Relaxed point defects in Mn (Im-3m)

Each is one defect in a periodic cell, named by the atoms that it adds and removes. Nearby atoms may have rearranged, and its site needn't be the most stable one. Unless it was free, the lattice is the bulk crystal's, which may come from another functional.

One Mn vacancy (Mn53, net moment 4.9 μB), relaxed in r2SCAN:
53
Lattice="0 0 -9.3059 0 9.3059 0 9.3059 0 0" pbc="T T T"
Mn 1.483 1.483 -7.823
Mn 7.823 1.483 -7.823
Mn 4.653 4.653 -7.755
Mn 1.483 7.823 -7.823
Mn 7.823 7.823 -7.823
Mn 4.653 1.563 -7.743
Mn 1.563 4.653 -7.743
Mn 7.743 4.653 -7.743
Mn 4.653 7.743 -7.743
Mn 3.085 0 -6.221
Mn 6.221 0 -6.221
Mn 0 3.085 -6.221
Mn 3.076 3.076 -6.23
Mn 6.23 3.076 -6.23
Mn 0 6.221 -6.221
Mn 3.076 6.23 -6.23
Mn 6.23 6.23 -6.23
Mn 0 0 -6.135
Mn 1.563 1.563 -4.653
Mn 4.653 1.551 -4.653
Mn 7.743 1.563 -4.653
Mn 1.551 4.653 -4.653
Mn 4.653 4.653 -4.653
Mn 7.755 4.653 -4.653
Mn 1.563 7.743 -4.653
Mn 7.743 7.743 -4.653
Mn 4.653 7.755 -4.653
Mn 0 0 -3.171
Mn 3.085 0 -3.085
Mn 6.221 0 -3.085
Mn 0 3.085 -3.085
Mn 3.076 3.076 -3.076
Mn 6.23 3.076 -3.076
Mn 0 6.221 -3.085
Mn 3.076 6.23 -3.076
Mn 6.23 6.23 -3.076
Mn 4.653 1.563 -1.563
Mn 1.563 4.653 -1.563
Mn 4.653 4.653 -1.551
Mn 7.743 4.653 -1.563
Mn 4.653 7.743 -1.563
Mn 1.483 1.483 -1.483
Mn 7.823 1.483 -1.483
Mn 1.483 7.823 -1.483
Mn 7.823 7.823 -1.483
Mn 3.171 0 0
Mn 6.135 0 0
Mn 3.085 3.085 0
Mn 6.221 3.085 0
Mn 0 3.171 0
Mn 0 6.135 0
Mn 3.085 6.221 0
Mn 6.221 6.221 0
